Relaxed structures from a DFT study of Ag at the coincidence interface of Cu(111) with β-Si3N4(0001)

They can include metastable forms and reference structures, such as a clean host or a free molecule. Learned potentials proposed many of the starting structures, and made any amorphous part.

A slab (AgCu59N32Si24), relaxed in r2SCAN with the first 23 atoms held:
116
Lattice="7.5849 0 0 -3.7924 6.5687 0 0 0 37.65" pbc="T T F"
N 2.398 0.211 15.464
N 6.218 1.977 15.464
Si 0.215 2.674 15.516
N 0.006 4.386 15.549
N 2.779 4.402 15.464
Si -1.581 5.061 15.516
Si 1.384 5.423 15.516
Si 2.376 1.151 16.909
Si 5.415 1.488 16.909
N 1.024 2.183 16.947
N 3.798 2.197 16.91
Si 3.604 3.951 16.909
N -2.411 4.607 16.947
N 1.406 6.37 16.947
Cu 0.073 2.856 18.585
Cu -1.353 5.094 18.585
Cu 1.298 5.21 18.585
Cu 3.698 0.677 18.944
Cu 5.165 2.87 18.944
Cu 2.532 3.043 18.944
Cu 1.276 0.68 18.962
Cu 6.373 0.77 18.962
Cu 3.747 5.14 18.962
N 0.006 4.386 6.497
N 2.367 0.26 6.712
N 6.191 1.925 6.712
N 2.837 4.405 6.712
Si -0.025 2.71 6.967
Si 1.473 5.197 6.967
Si -1.43 5.251 6.967
Si 2.404 1.184 8.116
Si 5.373 1.495 8.116
Si 3.619 3.911 8.116
N 3.798 2.197 8.157
N 1.031 2.269 8.218
N -2.34 4.557 8.218
N 1.327 6.332 8.218
N 2.35 0.248 9.64
N 6.21 1.916 9.64
N 0.006 4.386 9.645
N 2.835 4.425 9.64
Si 0.184 2.659 9.695
Si -1.579 5.095 9.695
Si 1.413 5.404 9.695
Si 2.412 1.17 11.1
Si 5.38 1.509 11.101
N 1.013 2.193 11.131
N 3.798 2.197 11.111
Si 3.603 3.91 11.1
N -2.397 4.611 11.131
N 1.402 6.355 11.132
N 2.387 0.226 12.563
N 6.211 1.96 12.563
Si 0.203 2.672 12.588
N 0.006 4.386 12.589
N 2.797 4.404 12.563
Si -1.577 5.072 12.588
Si 1.392 5.414 12.588
Si 2.409 1.169 14.017
Si 5.383 1.508 14.017
N 1.011 2.185 14.038
N 3.798 2.196 14.043
Si 3.603 3.913 14.017
N -2.403 4.617 14.037
N 1.41 6.357 14.038
Cu 0.005 4.386 20.654
Cu -1.214 2.215 20.94
Cu 1.266 2.209 20.927
Cu -2.512 4.382 20.926
Cu 2.495 4.415 20.94
Cu -1.266 6.528 20.939
Cu 1.258 6.567 20.927
Cu 0.005 0.008 20.982
Cu 3.798 2.197 20.958
Cu 0.002 1.476 23.007
Cu 2.523 1.46 22.988
Cu 5.068 1.47 22.989
Cu -1.25 3.669 22.958
Cu 1.246 3.668 22.957
Cu 3.784 3.668 22.988
Cu -2.526 5.843 23.005
Cu -0.001 5.831 22.958
Cu 2.521 5.85 23.006
Cu 3.795 0.735 25.036
Cu 2.518 2.929 25.037
Cu 5.056 2.935 25.035
Cu -1.264 5.115 25.047
Cu 1.254 5.12 25.05
Cu 1.254 0.74 25.06
Cu 6.319 0.737 25.067
Cu -0.002 2.936 25.051
Cu 3.791 5.125 25.06
Cu 2.522 0.011 27.095
Cu 5.05 0.008 27.12
Cu 7.574 0.014 27.145
Cu -1.269 2.204 27.11
Cu 1.252 2.204 27.109
Cu 3.789 2.198 27.093
Cu -2.533 4.392 27.104
Cu -0.013 4.393 27.122
Cu 2.517 4.395 27.099
Cu 2.502 1.469 29.123
Cu 5.068 1.461 29.15
Cu 3.776 3.678 29.123
Cu -0.006 1.505 29.203
Cu -1.266 3.672 29.19
Cu 1.228 3.679 29.175
Cu -2.507 5.837 29.163
Cu -0.014 5.838 29.19
Cu 2.494 5.829 29.204
Cu 1.328 0.698 31.134
Cu 3.745 0.8 31.129
Cu 2.529 2.927 31.112
Cu 4.976 2.932 31.129
Cu 3.866 5.08 31.135
Ag 6.327 0.727 31.413

A slab (AgCu59N32Si24), relaxed in r2SCAN with the first 23 atoms held:
116
Lattice="7.5849 0 0 -3.7924 6.5687 0 0 0 37.65" pbc="T T F"
N 2.398 0.211 15.464
N 6.218 1.977 15.464
Si 0.215 2.674 15.516
N 0.006 4.386 15.549
N 2.779 4.402 15.464
Si -1.581 5.061 15.516
Si 1.384 5.423 15.516
Si 2.376 1.151 16.909
Si 5.415 1.488 16.909
N 1.024 2.183 16.947
N 3.798 2.197 16.91
Si 3.604 3.951 16.909
N -2.411 4.607 16.947
N 1.406 6.37 16.947
Cu 0.073 2.856 18.585
Cu -1.353 5.094 18.585
Cu 1.298 5.21 18.585
Cu 3.698 0.677 18.944
Cu 5.165 2.87 18.944
Cu 2.532 3.043 18.944
Cu 1.276 0.68 18.962
Cu 6.373 0.77 18.962
Cu 3.747 5.14 18.962
N 0.006 4.386 6.497
N 2.367 0.26 6.712
N 6.191 1.925 6.712
N 2.837 4.405 6.712
Si -0.025 2.71 6.967
Si 1.473 5.198 6.967
Si -1.431 5.252 6.966
Si 2.403 1.184 8.116
Si 5.373 1.495 8.116
Si 3.619 3.911 8.116
N 3.798 2.197 8.156
N 1.031 2.269 8.218
N -2.34 4.557 8.218
N 1.326 6.333 8.218
N 2.349 0.248 9.64
N 6.21 1.917 9.64
N 0.006 4.386 9.644
N 2.835 4.426 9.64
Si 0.184 2.659 9.695
Si -1.579 5.096 9.695
Si 1.412 5.404 9.695
Si 2.412 1.171 11.1
Si 5.38 1.509 11.1
N 1.013 2.193 11.131
N 3.798 2.197 11.11
Si 3.603 3.911 11.1
N -2.397 4.611 11.131
N 1.402 6.355 11.132
N 2.387 0.226 12.563
N 6.211 1.96 12.563
Si 0.203 2.672 12.588
N 0.006 4.386 12.589
N 2.797 4.404 12.563
Si -1.577 5.073 12.588
Si 1.392 5.414 12.588
Si 2.409 1.169 14.017
Si 5.383 1.508 14.017
N 1.01 2.185 14.038
N 3.798 2.196 14.043
Si 3.603 3.913 14.017
N -2.403 4.617 14.038
N 1.41 6.357 14.038
Cu 0.005 4.387 20.654
Cu -1.215 2.215 20.94
Cu 1.266 2.21 20.926
Cu -2.512 4.383 20.927
Cu 2.495 4.416 20.939
Cu -1.266 6.528 20.94
Cu 1.258 6.567 20.928
Cu 0.004 0.008 20.981
Cu 3.797 2.197 20.959
Cu 0.002 1.477 23.005
Cu 2.522 1.46 22.988
Cu 5.067 1.471 22.99
Cu -1.251 3.67 22.96
Cu 1.245 3.67 22.955
Cu 3.783 3.669 22.988
Cu -2.527 5.844 23.005
Cu -0.002 5.832 22.959
Cu 2.521 5.85 23.004
Cu 3.793 0.738 25.039
Cu -0.002 2.936 25.048
Cu 2.518 2.93 25.036
Cu 5.054 2.937 25.038
Cu -1.267 5.117 25.049
Cu 1.254 5.121 25.047
Cu 1.254 0.742 25.06
Cu 6.319 0.738 25.063
Cu 3.79 5.126 25.06
Cu 2.521 0.016 27.102
Cu 5.049 0.01 27.114
Cu 7.574 0.015 27.14
Cu -1.27 2.205 27.103
Cu 1.255 2.203 27.11
Cu 3.783 2.203 27.104
Cu -0.017 4.397 27.113
Cu 2.521 4.395 27.099
Cu 5.048 4.391 27.111
Cu 5.065 1.465 29.143
Cu 1.222 3.685 29.137
Cu -0.009 1.51 29.193
Cu 2.501 1.474 29.154
Cu -1.266 3.674 29.188
Cu 3.772 3.679 29.154
Cu -2.505 5.837 29.16
Cu -0.015 5.841 29.188
Cu 2.49 5.831 29.195
Cu 1.256 0.678 31.138
Cu 6.318 0.737 31.145
Cu 3.792 0.778 31.125
Cu 5.02 2.906 31.125
Cu 3.848 5.155 31.139
Ag 2.38 3.015 31.38

A slab (AgCu59N32Si24), relaxed in r2SCAN with the first 23 atoms held:
116
Lattice="7.5849 0 0 -3.7924 6.5687 0 0 0 37.65" pbc="T T F"
N 2.398 0.211 15.464
N 6.218 1.977 15.464
Si 0.215 2.674 15.516
N 0.006 4.386 15.549
N 2.779 4.402 15.464
Si -1.581 5.061 15.516
Si 1.384 5.423 15.516
Si 2.376 1.151 16.909
Si 5.415 1.488 16.909
N 1.024 2.183 16.947
N 3.798 2.197 16.91
Si 3.604 3.951 16.909
N -2.411 4.607 16.947
N 1.406 6.37 16.947
Cu 0.073 2.856 18.585
Cu -1.353 5.094 18.585
Cu 1.298 5.21 18.585
Cu 3.698 0.677 18.944
Cu 5.165 2.87 18.944
Cu 2.532 3.043 18.944
Cu 1.276 0.68 18.962
Cu 6.373 0.77 18.962
Cu 3.747 5.14 18.962
N 0.006 4.386 6.497
N 2.367 0.26 6.713
N 6.191 1.925 6.713
N 2.837 4.405 6.713
Si -0.025 2.71 6.967
Si 1.473 5.197 6.967
Si -1.43 5.251 6.967
Si 2.404 1.184 8.116
Si 5.373 1.495 8.116
Si 3.619 3.911 8.116
N 3.798 2.196 8.157
N 1.031 2.269 8.218
N -2.34 4.557 8.218
N 1.327 6.332 8.218
N 2.35 0.248 9.641
N 6.21 1.916 9.641
N 0.006 4.386 9.645
N 2.835 4.425 9.641
Si 0.184 2.659 9.695
Si -1.579 5.095 9.695
Si 1.413 5.404 9.695
Si 2.412 1.17 11.101
Si 5.38 1.509 11.101
N 1.013 2.193 11.132
N 3.798 2.196 11.112
Si 3.603 3.91 11.101
N -2.397 4.61 11.132
N 1.402 6.355 11.132
N 2.387 0.226 12.563
N 6.211 1.96 12.563
Si 0.203 2.672 12.588
N 0.006 4.386 12.589
N 2.797 4.404 12.563
Si -1.577 5.072 12.588
Si 1.392 5.414 12.588
Si 2.409 1.169 14.017
Si 5.383 1.508 14.017
N 1.011 2.185 14.038
N 3.798 2.196 14.043
Si 3.603 3.913 14.017
N -2.403 4.617 14.038
N 1.41 6.357 14.038
Cu 0.004 4.388 20.654
Cu 5.05 -0.001 20.926
Cu -1.215 2.216 20.938
Cu 1.266 2.212 20.927
Cu -2.513 4.384 20.927
Cu 2.493 4.416 20.94
Cu -1.267 6.53 20.941
Cu 0.004 0.009 20.981
Cu 3.796 2.199 20.958
Cu 0.002 1.48 23.003
Cu 2.522 1.464 22.99
Cu 5.066 1.473 22.984
Cu -1.25 3.671 22.96
Cu 1.246 3.671 22.961
Cu 3.781 3.67 22.99
Cu -2.528 5.845 23.007
Cu -0.002 5.833 22.96
Cu 2.518 5.85 23.002
Cu 3.792 0.741 25.035
Cu 6.316 0.741 25.05
Cu 5.052 2.938 25.034
Cu -1.266 5.119 25.048
Cu 1.252 0.749 25.058
Cu 0.001 2.938 25.055
Cu 2.516 2.932 25.05
Cu 1.255 5.12 25.054
Cu 3.784 5.126 25.058
Cu 2.51 0.024 27.088
Cu 5.05 0.013 27.1
Cu 7.57 0.018 27.119
Cu -1.27 2.205 27.09
Cu 1.256 2.215 27.139
Cu 3.784 2.203 27.108
Cu -0.007 4.392 27.125
Cu 2.513 4.39 27.126
Cu 5.036 4.4 27.096
Cu 5.081 1.456 29.142
Cu -1.319 3.683 29.135
Cu -0.051 5.881 29.135
Cu -0.024 1.468 29.176
Cu 2.536 1.454 29.17
Cu 3.807 3.658 29.17
Cu -2.526 5.848 29.164
Cu 2.518 5.866 29.176
Ag 1.196 3.698 29.578
Cu 1.32 0.724 31.139
Cu 3.905 0.674 31.139
Cu 5.167 2.862 31.139
Cu 3.837 5.076 31.141
Cu 6.397 0.692 31.163
Cu 2.794 2.774 31.309

A slab (AgCu60N32Si24), relaxed in r2SCAN with the first 23 atoms held:
117
Lattice="7.5849 0 0 -3.7924 6.5687 0 0 0 37.65" pbc="T T F"
N 2.398 0.211 15.464
N 6.218 1.977 15.464
Si 0.215 2.674 15.516
N 0.006 4.386 15.549
N 2.779 4.402 15.464
Si -1.581 5.061 15.516
Si 1.384 5.423 15.516
Si 2.376 1.151 16.909
Si 5.415 1.488 16.909
N 1.024 2.183 16.947
N 3.798 2.197 16.91
Si 3.604 3.951 16.909
N -2.411 4.607 16.947
N 1.406 6.37 16.947
Cu 0.073 2.856 18.585
Cu -1.353 5.094 18.585
Cu 1.298 5.21 18.585
Cu 3.698 0.677 18.944
Cu 5.165 2.87 18.944
Cu 2.532 3.043 18.944
Cu 1.276 0.68 18.962
Cu 6.373 0.77 18.962
Cu 3.747 5.14 18.962
Ag 0.049 0.044 6.171
N 0.054 4.35 6.478
N 2.323 0.178 6.747
N 6.22 1.89 6.724
Si 0.165 2.54 6.708
N 2.923 4.547 6.716
Si -1.358 5.151 7.018
Si 1.456 5.203 6.972
Si 2.396 1.173 8.143
Si 5.375 1.501 8.128
N 3.789 2.189 8.107
Si 3.637 3.904 8.136
N 1.052 2.265 8.2
N -2.309 4.487 8.245
N 1.298 6.333 8.226
N 2.352 0.23 9.643
N 6.211 1.912 9.631
N 0.017 4.381 9.637
N 2.842 4.429 9.63
Si 0.191 2.652 9.654
Si -1.564 5.075 9.719
Si 1.41 5.402 9.706
Si 2.404 1.168 11.105
Si 5.385 1.508 11.102
N 1.007 2.19 11.111
N 3.797 2.191 11.083
Si 3.603 3.904 11.107
N -2.397 4.602 11.138
N 1.408 6.354 11.131
N 2.385 0.225 12.561
N 6.21 1.961 12.558
Si 0.204 2.67 12.58
N 0.006 4.386 12.575
N 2.796 4.399 12.559
Si -1.576 5.071 12.598
Si 1.392 5.412 12.593
Si 2.408 1.169 14.023
Si 5.385 1.509 14.022
N 1.009 2.186 14.027
N 3.798 2.195 14.027
Si 3.601 3.911 14.024
N -2.404 4.615 14.035
N 1.412 6.357 14.032
Cu 0.005 4.386 20.652
Cu -1.214 2.215 20.941
Cu 1.267 2.209 20.925
Cu -2.511 4.383 20.926
Cu 2.495 4.415 20.941
Cu -1.266 6.527 20.941
Cu 1.258 6.567 20.927
Cu 0.005 0.008 20.98
Cu 3.797 2.197 20.958
Cu 0.002 1.476 23.006
Cu 2.522 1.459 22.987
Cu 5.067 1.47 22.989
Cu -1.25 3.669 22.96
Cu 1.245 3.668 22.956
Cu 3.784 3.668 22.988
Cu -2.527 5.843 23.007
Cu -0.001 5.83 22.959
Cu 2.521 5.849 23.005
Cu 3.792 0.735 25.037
Cu -0.002 2.936 25.049
Cu 2.516 2.929 25.035
Cu 5.054 2.937 25.036
Cu 1.254 5.119 25.049
Cu 1.255 0.741 25.061
Cu 6.319 0.736 25.062
Cu -1.265 5.115 25.051
Cu 3.791 5.124 25.061
Cu 2.52 0.01 27.102
Cu 5.048 0.01 27.11
Cu 7.575 0.012 27.141
Cu -1.271 2.204 27.1
Cu 1.254 2.205 27.111
Cu 3.783 2.201 27.096
Cu -2.534 4.393 27.112
Cu -0.009 4.391 27.124
Cu 2.518 4.393 27.1
Cu 2.498 1.463 29.136
Cu 5.061 1.465 29.137
Cu 3.778 3.683 29.136
Cu -0.015 1.511 29.184
Cu -1.262 3.672 29.185
Cu 1.235 3.674 29.188
Cu -2.511 5.837 29.184
Cu -0.014 5.834 29.186
Cu 2.484 5.833 29.186
Cu 1.249 0.743 31.133
Cu 6.309 0.741 31.135
Cu 3.78 0.785 31.122
Cu 2.554 2.91 31.123
Cu 5.006 2.91 31.122
Cu 3.782 5.125 31.134

A slab (AgCu60N32Si24), relaxed in r2SCAN with the first 23 atoms held:
117
Lattice="7.5849 0 0 -3.7924 6.5687 0 0 0 37.65" pbc="T T F"
N 2.398 0.211 15.464
N 6.218 1.977 15.464
Si 0.215 2.674 15.516
N 0.006 4.386 15.549
N 2.779 4.402 15.464
Si -1.581 5.061 15.516
Si 1.384 5.423 15.516
Si 2.376 1.151 16.909
Si 5.415 1.488 16.909
N 1.024 2.183 16.947
N 3.798 2.197 16.91
Si 3.604 3.951 16.909
N -2.411 4.607 16.947
N 1.406 6.37 16.947
Cu 0.073 2.856 18.585
Cu -1.353 5.094 18.585
Cu 1.298 5.21 18.585
Cu 3.698 0.677 18.944
Cu 5.165 2.87 18.944
Cu 2.532 3.043 18.944
Cu 1.276 0.68 18.962
Cu 6.373 0.77 18.962
Cu 3.747 5.14 18.962
Ag 4.601 3.441 5.541
N -0.006 4.366 6.496
N 2.401 0.222 6.702
N 6.133 1.957 6.687
N 2.8 4.361 6.742
Si -1.646 5.171 6.718
Si -0.04 2.719 6.96
Si 1.414 5.164 6.991
Si 2.388 1.136 8.097
Si 5.345 1.486 8.138
N 3.773 2.189 8.148
N 0.987 2.208 8.202
Si 3.611 3.913 8.188
N -2.382 4.59 8.222
N 1.354 6.324 8.221
N 2.365 0.244 9.636
N 6.193 1.917 9.634
N -0.001 4.373 9.627
Si 0.176 2.648 9.691
N 2.804 4.409 9.667
Si -1.587 5.095 9.661
Si 1.39 5.398 9.709
Si 2.409 1.165 11.096
Si 5.371 1.509 11.107
N 1.003 2.18 11.123
N 3.793 2.198 11.107
Si 3.606 3.912 11.119
N -2.398 4.616 11.12
N 1.394 6.356 11.134
N 2.388 0.226 12.56
N 6.208 1.959 12.561
Si 0.201 2.669 12.586
N 0.005 4.383 12.58
N 2.796 4.406 12.57
Si -1.579 5.072 12.581
Si 1.388 5.413 12.594
Si 2.409 1.167 14.018
Si 5.382 1.509 14.021
N 1.009 2.183 14.033
N 3.798 2.197 14.039
Si 3.605 3.914 14.023
N -2.401 4.617 14.033
N 1.407 6.358 14.037
Cu 0.005 4.387 20.653
Cu -1.215 2.215 20.94
Cu 1.266 2.21 20.926
Cu -2.511 4.383 20.926
Cu 2.494 4.416 20.94
Cu -1.266 6.528 20.94
Cu 1.258 6.567 20.927
Cu 0.004 0.008 20.981
Cu 3.797 2.197 20.958
Cu 0.002 1.477 23.006
Cu 2.522 1.46 22.987
Cu 5.067 1.471 22.989
Cu -1.251 3.67 22.96
Cu 1.244 3.669 22.956
Cu 3.783 3.669 22.988
Cu -2.527 5.843 23.007
Cu -0.002 5.832 22.959
Cu 2.52 5.85 23.005
Cu 3.792 0.737 25.037
Cu -0.003 2.937 25.05
Cu 2.516 2.931 25.035
Cu 5.053 2.938 25.036
Cu 1.253 5.121 25.049
Cu 1.254 0.742 25.061
Cu 6.319 0.737 25.062
Cu -1.266 5.117 25.051
Cu 3.79 5.125 25.061
Cu 2.519 0.012 27.103
Cu 5.047 0.011 27.11
Cu 7.575 0.013 27.141
Cu -1.272 2.205 27.1
Cu 1.253 2.206 27.111
Cu 3.782 2.203 27.096
Cu -2.535 4.395 27.112
Cu -0.01 4.392 27.124
Cu 2.517 4.394 27.1
Cu 2.497 1.465 29.137
Cu 5.06 1.467 29.137
Cu 3.777 3.685 29.137
Cu -0.016 1.512 29.185
Cu -1.263 3.674 29.186
Cu 1.235 3.676 29.188
Cu -2.512 5.839 29.184
Cu -0.015 5.836 29.186
Cu 2.483 5.835 29.186
Cu 1.248 0.745 31.133
Cu 6.308 0.742 31.135
Cu 3.779 0.787 31.123
Cu 2.553 2.912 31.123
Cu 5.005 2.912 31.122
Cu 3.781 5.127 31.135

A slab (Cu60N32Si24), relaxed in r2SCAN with the first 23 atoms held:
116
Lattice="7.5849 0 0 -3.7924 6.5687 0 0 0 37.65" pbc="T T F"
N 2.398 0.211 15.464
N 6.218 1.977 15.464
Si 0.215 2.674 15.516
N 0.006 4.386 15.549
N 2.779 4.402 15.464
Si -1.581 5.061 15.516
Si 1.384 5.423 15.516
Si 2.376 1.151 16.909
Si 5.415 1.488 16.909
N 1.024 2.183 16.947
N 3.798 2.197 16.91
Si 3.604 3.951 16.909
N -2.411 4.607 16.947
N 1.406 6.37 16.947
Cu 0.073 2.856 18.585
Cu -1.353 5.094 18.585
Cu 1.298 5.21 18.585
Cu 3.698 0.677 18.944
Cu 5.165 2.87 18.944
Cu 2.532 3.043 18.944
Cu 1.276 0.68 18.962
Cu 6.373 0.77 18.962
Cu 3.747 5.14 18.962
N 0.006 4.386 6.497
N 2.367 0.259 6.712
N 6.192 1.925 6.712
N 2.837 4.405 6.712
Si -0.024 2.71 6.967
Si 1.474 5.198 6.967
Si -1.43 5.251 6.967
Si 2.404 1.184 8.116
Si 5.373 1.495 8.116
Si 3.619 3.911 8.116
N 3.799 2.196 8.156
N 1.031 2.269 8.219
N -2.34 4.557 8.219
N 1.328 6.332 8.219
N 2.35 0.248 9.641
N 6.21 1.916 9.641
N 0.006 4.386 9.646
N 2.836 4.425 9.641
Si 0.184 2.659 9.695
Si -1.579 5.095 9.695
Si 1.413 5.404 9.695
Si 2.412 1.171 11.101
Si 5.38 1.509 11.101
N 1.013 2.193 11.132
N 3.799 2.197 11.111
Si 3.603 3.91 11.101
N -2.397 4.611 11.132
N 1.402 6.355 11.132
N 2.388 0.226 12.564
N 6.211 1.96 12.564
Si 0.203 2.672 12.588
N 0.006 4.386 12.59
N 2.797 4.404 12.563
Si -1.577 5.072 12.588
Si 1.392 5.414 12.588
Si 2.409 1.169 14.017
Si 5.383 1.508 14.017
N 1.011 2.185 14.038
N 3.799 2.197 14.043
Si 3.603 3.913 14.017
N -2.403 4.617 14.038
N 1.41 6.357 14.038
Cu 0.004 4.388 20.654
Cu -1.215 2.216 20.94
Cu 1.266 2.21 20.926
Cu -2.512 4.384 20.927
Cu 2.494 4.416 20.939
Cu -1.267 6.529 20.94
Cu 1.258 6.568 20.928
Cu 0.004 0.009 20.982
Cu 3.797 2.198 20.958
Cu 0.001 1.478 23.006
Cu 2.521 1.461 22.988
Cu 5.066 1.472 22.989
Cu -1.251 3.671 22.96
Cu 1.244 3.671 22.956
Cu 3.782 3.67 22.988
Cu -2.528 5.844 23.007
Cu -0.002 5.833 22.96
Cu 2.519 5.851 23.005
Cu 3.791 0.738 25.038
Cu -0.003 2.938 25.05
Cu 2.515 2.932 25.035
Cu 5.052 2.939 25.037
Cu 1.252 5.122 25.049
Cu 1.253 0.743 25.062
Cu 6.318 0.739 25.062
Cu -1.266 5.118 25.051
Cu 3.789 5.127 25.062
Cu 2.518 0.013 27.103
Cu 5.046 0.013 27.111
Cu 7.574 0.015 27.142
Cu -1.273 2.207 27.1
Cu 1.252 2.208 27.112
Cu 3.781 2.204 27.096
Cu -2.536 4.396 27.113
Cu -0.011 4.394 27.125
Cu 2.516 4.396 27.101
Cu 2.496 1.467 29.137
Cu 5.059 1.469 29.137
Cu 3.776 3.687 29.137
Cu -0.017 1.514 29.185
Cu -1.264 3.676 29.186
Cu 1.234 3.678 29.189
Cu -2.513 5.841 29.185
Cu -0.016 5.838 29.186
Cu 2.481 5.837 29.187
Cu 1.245 0.749 31.134
Cu 6.306 0.745 31.135
Cu 3.778 0.789 31.123
Cu 2.553 2.914 31.124
Cu 5.004 2.914 31.123
Cu 3.779 5.129 31.135
